Relaxed structures: Pm-3m TiIr3(100) on I-43m Ca4Al6O13(100)

5 cells of TiIr3(100) on 1 of Ca4Al6O13(100), with [02-1] along [001]; the film is strained by +2.3% and +2.3% in the plane and −1.9% along its normal. The learned potential PET-MAD placed the film on the substrate, for up to three pairs of terminations. DFT then relaxed up to 6 Å on each side of the interface, with the rest of the substrate held and the rest of the film rigid, and the same atoms of each slab alone.

The interface (30 Al, 20 Ca, 45 Ir, 65 O and 15 Ti atoms), relaxed in r2SCAN+rVV10:
175
Lattice="8.7841 0 0 0 8.7841 0 0 0 48" pbc="T T F"
Ca 3.032 1.887 7.348
O 0.798 2.04 7.271
Al 0.293 3.564 7.841
O 1.289 4.854 8.274
O 4.991 1.2 8.368
O 7.483 3.464 8.43
Ca 7.353 1.173 8.47
O 5.714 5.687 8.93
O 3.197 3.094 9.095
Al 2.229 4.425 9.677
Al 6.621 4.373 9.65
Al 4.478 2.107 9.787
Al 4.611 6.43 9.944
O 8.444 0.33 10.119
O 3.149 5.717 10.444
O 5.654 3.172 10.528
O 7.582 5.138 10.908
O 3.624 1.178 11.009
O 1.282 3.696 10.973
O 5.221 7.58 11.031
Ca 1.317 1.418 11.118
Ca 7.533 7.421 11.137
Al 0.001 4.402 11.931
Al 4.389 8.777 12.022
Ca 5.776 3.036 12.79
Ca 2.992 5.713 12.795
O 8.02 3.184 12.932
O 0.766 5.644 12.909
O 5.582 0.815 12.994
O 3.183 7.943 12.977
O 1.229 1.229 13.379
O 7.555 7.555 13.379
Al 2.196 0 14.166
Al 6.588 0 14.166
Al 0 2.196 14.166
O 4.392 4.392 14.166
Al 0 6.588 14.166
O 7.555 1.229 14.953
O 1.229 7.555 14.953
O 3.163 0.787 15.396
O 0.787 3.163 15.396
O 7.997 5.621 15.396
O 5.621 7.997 15.396
Ca 3.043 3.043 15.516
Ca 5.742 5.742 15.516
Al 4.392 0 16.362
Al 0 4.392 16.362
Ca 7.434 1.349 17.209
Ca 1.349 7.434 17.209
O 5.179 1.229 17.329
O 7.555 3.605 17.329
O 1.229 5.179 17.329
O 3.605 7.555 17.329
O 3.163 3.163 17.771
O 5.621 5.621 17.771
O 0 0 18.558
Al 4.392 2.196 18.558
Al 2.196 4.392 18.558
Al 6.588 4.392 18.558
Al 4.392 6.588 18.558
O 5.621 3.163 19.345
O 3.163 5.621 19.345
O 3.605 1.229 19.788
O 1.229 3.605 19.788
O 7.555 5.179 19.788
O 5.179 7.555 19.788
Ca 1.349 1.349 19.908
Ca 7.434 7.434 19.908
Al 4.392 0 20.754
Al 0 4.392 20.754
Ca 5.742 3.043 21.601
Ca 3.043 5.742 21.601
O 5.621 0.787 21.721
O 7.997 3.163 21.721
O 0.787 5.621 21.721
O 3.163 7.997 21.721
O 1.229 1.229 22.163
O 7.555 7.555 22.163
Al 2.196 0 22.95
Al 6.588 0 22.95
Al 0 2.196 22.95
O 4.392 4.392 22.95
Al 0 6.588 22.95
O 7.555 1.229 23.737
O 1.229 7.555 23.737
O 0.952 3.218 24.018
Ca 5.848 5.767 24.001
O 3.222 0.822 24.131
O 5.598 8 24.209
O 8.17 5.747 24.362
Ca 3.142 3.012 24.546
Al 0.187 4.34 25.077
Al 4.237 8.628 25.185
O 7.576 3.575 25.783
O 3.208 7.361 25.848
O 4.969 5.081 25.931
Ca 0.845 7.419 25.931
Ca 7.151 1.321 26.048
O 1.684 4.878 26.038
O 4.898 0.845 26.441
Al 3.424 5.775 26.41
Al 6.389 4.319 26.802
O 0.075 0.34 26.93
O 2.758 2.548 27.28
O 5.548 3.125 27.708
Al 1.971 4.054 27.72
Al 4.352 1.879 27.759
O 7.141 5.393 27.952
O 3.092 5.357 28.063
Ca 1.093 1.276 28.562
O 0.587 3.626 28.667
Ca 4.998 5.006 29.109
Al 8.127 4.759 29.309
O 4.166 1.27 29.409
O 6.775 3.821 30.098
Ti 4.451 1.405 31.208
Ir 7.226 2.216 31.439
Ir 0.142 5.838 31.44
Ir 1.77 0.492 31.459
Ti 1.02 3.256 31.522
Ir 5.413 7.381 31.451
Ti 8.033 8.431 31.55
Ir 3.64 4.103 31.556
Ti 2.737 6.686 31.564
Ti 6.389 4.885 31.67
Ir 6.26 0.528 33.2
Ir 2.754 2.261 33.205
Ir 5.385 3.105 33.241
Ir 3.669 8.456 33.188
Ir 0.121 1.399 33.289
Ir 8.084 4.021 33.287
Ir 1.885 4.949 33.29
Ir 4.519 5.805 33.343
Ir 7.172 6.712 33.327
Ir 1.012 7.573 33.311
Ir 1.911 0.538 35.188
Ti 4.525 1.395 35.203
Ir 7.152 2.275 35.183
Ti 1.025 3.147 35.229
Ir 3.648 4.027 35.191
Ti 6.275 4.902 35.225
Ir 0.129 5.795 35.197
Ti 2.772 6.69 35.231
Ir 5.393 7.565 35.194
Ti 8.027 8.45 35.229
Ir 6.28 0.525 37.046
Ir 0.133 1.403 37.046
Ir 2.767 2.282 37.046
Ir 5.404 3.16 37.046
Ir 8.037 4.039 37.046
Ir 1.89 4.917 37.046
Ir 4.524 5.795 37.046
Ir 7.161 6.674 37.046
Ir 1.01 7.552 37.046
Ir 3.647 8.43 37.046
Ir 1.889 0.527 38.967
Ti 4.528 1.399 38.96
Ir 7.159 2.284 38.967
Ti 1.014 3.156 38.96
Ir 3.646 4.041 38.967
Ti 6.285 4.913 38.96
Ir 0.132 5.798 38.967
Ti 2.771 6.67 38.96
Ir 5.403 7.554 38.967
Ti 8.041 8.427 38.96
Ir 6.288 0.524 40.711
Ir 0.134 1.406 40.711
Ir 2.774 2.281 40.711
Ir 5.404 3.162 40.711
Ir 8.045 4.038 40.711
Ir 1.891 4.919 40.711
Ir 4.531 5.795 40.711
Ir 7.161 6.676 40.711
Ir 1.018 7.552 40.711
Ir 3.648 8.433 40.711

The strained slab of Pm-3m TiIr3(100) alone (45 Ir and 15 Ti atoms), relaxed in r2SCAN+rVV10:
60
Lattice="8.7841 0 0 0 8.7841 0 0 0 22.4" pbc="T T F"
Ir 1.881 0.502 6.605
Ir 7.152 2.259 6.605
Ir 3.638 4.016 6.605
Ir 0.125 5.773 6.605
Ir 5.395 7.529 6.605
Ti 4.513 1.385 6.701
Ti 0.999 3.142 6.701
Ti 6.269 4.898 6.701
Ti 2.756 6.655 6.701
Ti 8.026 8.412 6.701
Ir 6.271 0.504 8.404
Ir 0.123 1.382 8.403
Ir 2.758 2.26 8.403
Ir 5.394 3.139 8.404
Ir 8.028 4.017 8.403
Ir 1.88 4.896 8.404
Ir 4.515 5.774 8.404
Ir 7.15 6.652 8.404
Ir 1.001 7.531 8.404
Ir 3.637 8.409 8.404
Ir 1.88 0.504 10.329
Ir 7.15 2.26 10.329
Ir 3.637 4.017 10.329
Ir 0.123 5.774 10.329
Ir 5.394 7.531 10.329
Ti 4.515 1.382 10.364
Ti 1.001 3.139 10.364
Ti 6.272 4.896 10.364
Ti 2.758 6.653 10.364
Ti 8.028 8.41 10.364
Ir 6.27 0.504 12.182
Ir 0.124 1.382 12.182
Ir 2.757 2.261 12.182
Ir 5.394 3.139 12.182
Ir 8.027 4.018 12.182
Ir 1.88 4.896 12.182
Ir 4.514 5.774 12.182
Ir 7.151 6.652 12.182
Ir 1 7.531 12.182
Ir 3.637 8.409 12.182
Ir 1.879 0.506 14.103
Ti 4.518 1.378 14.096
Ir 7.15 2.263 14.103
Ti 1.004 3.135 14.096
Ir 3.636 4.02 14.103
Ti 6.275 4.892 14.096
Ir 0.122 5.777 14.103
Ti 2.761 6.649 14.096
Ir 5.393 7.534 14.103
Ti 8.031 8.405 14.096
Ir 6.278 0.503 15.848
Ir 0.124 1.385 15.848
Ir 2.764 2.26 15.848
Ir 5.394 3.141 15.848
Ir 8.035 4.017 15.848
Ir 1.881 4.898 15.848
Ir 4.521 5.774 15.848
Ir 7.151 6.655 15.848
Ir 1.008 7.531 15.848
Ir 3.638 8.412 15.848
